Relaxed surfaces of As9Si13 (P2/m)

Miller indices refer to the conventional cell with roughly a = 21.2 Å, b = 3.7 Å, c = 16.4 Å, beta = 116.9°. A slab's termination, or an adsorbate's site, needn't be the most stable one. Unless it was free, the lattice is the bulk crystal's, which may come from another functional.

A (001) slab (18 As and 26 Si atoms), relaxed in r2SCAN with the first 24 atoms held:
44
Lattice="3.7124 0 0 0 21.173 0 0 0 29.7829" pbc="T T F"
Si 1.856 1.412 11.657
Si 0 18.76 12.355
As 1.856 5.679 12.609
Si 1.856 17.387 12.596
Si 0 4.261 13.087
Si 0 13.485 13.338
As 1.856 11.985 13.395
Si 1.856 0.411 13.762
As 0 8.513 14.004
As 0 20.176 14.268
Si 1.856 7.106 14.51
Si 0 15.205 14.934
As 1.856 16.705 14.877
Si 0 3.255 15.185
As 1.856 1.837 15.663
Si 1.856 11.303 15.676
Si 0 9.929 15.917
Si 1.856 6.105 16.616
As 0 4.683 17.089
Si 0 14.302 17.113
Si 1.856 12.925 17.354
Si 0 8.95 18.037
As 1.856 17.346 18.444
As 1.856 7.529 18.531
As 1.856 14.65 7.655
As 0 18.113 8.344
As 1.856 10.055 8.549
Si 0 11.376 8.594
Si 0 13.69 8.863
Si 1.856 16.714 8.919
As 1.856 21.12 9.734
Si 0 19.68 10.206
Si 1.856 15.773 11.019
As 0 2.83 11.178
Si 0 14.409 11.152
Si 0 15.897 18.716
Si 1.856 11.907 19.46
As 0 10.464 19.921
Si 0 14.85 20.781
Si 1.856 17.748 20.878
Si 1.856 20.062 21.175
As 0 0.21 21.251
As 1.856 13.445 21.328
As 0 16.833 22.112

A (102) slab (36 As and 52 Si atoms), relaxed in r2SCAN with the first 47 atoms held:
88
Lattice="3.7124 0 0 0 51.9481 0 0 0 28.9471" pbc="T T F"
Si 0 46.644 11.269
As 1.856 19.902 11.493
Si 1.856 2.333 11.749
Si 1.856 15.352 11.686
Si 1.856 49.926 11.807
As 0 23 12.209
Si 0 5.463 12.317
Si 0 18.622 12.28
As 0 1.124 12.629
Si 1.856 8.599 12.891
As 1.856 26.093 12.879
Si 1.856 21.732 13.011
As 1.856 4.235 13.173
As 0 29.252 13.434
Si 0 11.729 13.457
Si 0 46.388 13.614
As 0 7.367 13.744
Si 0 24.843 13.718
As 1.856 32.424 13.947
Si 1.856 14.913 13.985
As 1.856 44.965 14.09
As 1.856 49.91 14.188
As 1.856 10.503 14.33
Si 1.856 28.014 14.293
As 0 35.56 14.533
Si 0 18.085 14.559
Si 0 48.487 14.663
As 0 13.675 14.843
Si 0 31.198 14.82
As 1.856 38.692 15.104
Si 1.856 21.195 15.267
As 1.856 16.834 15.398
Si 1.856 34.328 15.386
As 0 41.803 15.648
Si 0 24.305 15.997
Si 0 37.465 15.96
As 0 19.927 16.068
Si 1.856 40.594 16.528
Si 1.856 44.95 16.47
Si 1.856 27.575 16.591
As 1.856 23.026 16.785
Si 0 48.231 17.008
Si 0 30.854 17.13
Si 0 43.699 17.086
Si 0 26.321 17.208
As 1.856 51.527 17.432
Si 1.856 46.977 17.625
As 1.856 46.289 7.297
As 0 49.595 7.502
As 1.856 0.818 8.01
Si 0 45.244 8.306
Si 1.856 48.406 8.413
As 0 3.945 8.598
Si 0 51.546 8.883
As 1.856 7.072 9.171
Si 1.856 2.718 9.451
As 0 10.178 9.711
Si 0 5.848 10.025
Si 0 44.362 10.473
Si 1.856 8.978 10.592
Si 1.856 13.302 10.624
Si 1.856 47.895 10.685
Si 0 12.084 11.122
Si 0 16.592 11.186
Si 0 51.178 11.19
As 1.856 43.231 11.283
Si 1.856 29.601 17.713
Si 1.856 33.965 17.69
Si 0 50.212 18.105
Si 0 37.105 18.259
As 0 32.75 18.567
Si 1.856 40.257 18.835
As 0 4.258 18.935
As 1.856 35.873 19.112
Si 1.856 2.972 19.247
Si 0 43.41 19.405
Si 0 25.545 19.499
Si 1.856 0.671 19.641
As 0 39.017 19.684
As 1.856 24.202 19.88
Si 1.856 46.633 19.94
As 1.856 29.208 20.069
Si 0 27.764 20.261
As 1.856 42.174 20.274
Si 0 49.813 20.386
As 0 45.38 20.793
As 0 0.148 21.086
As 1.856 48.625 21.314
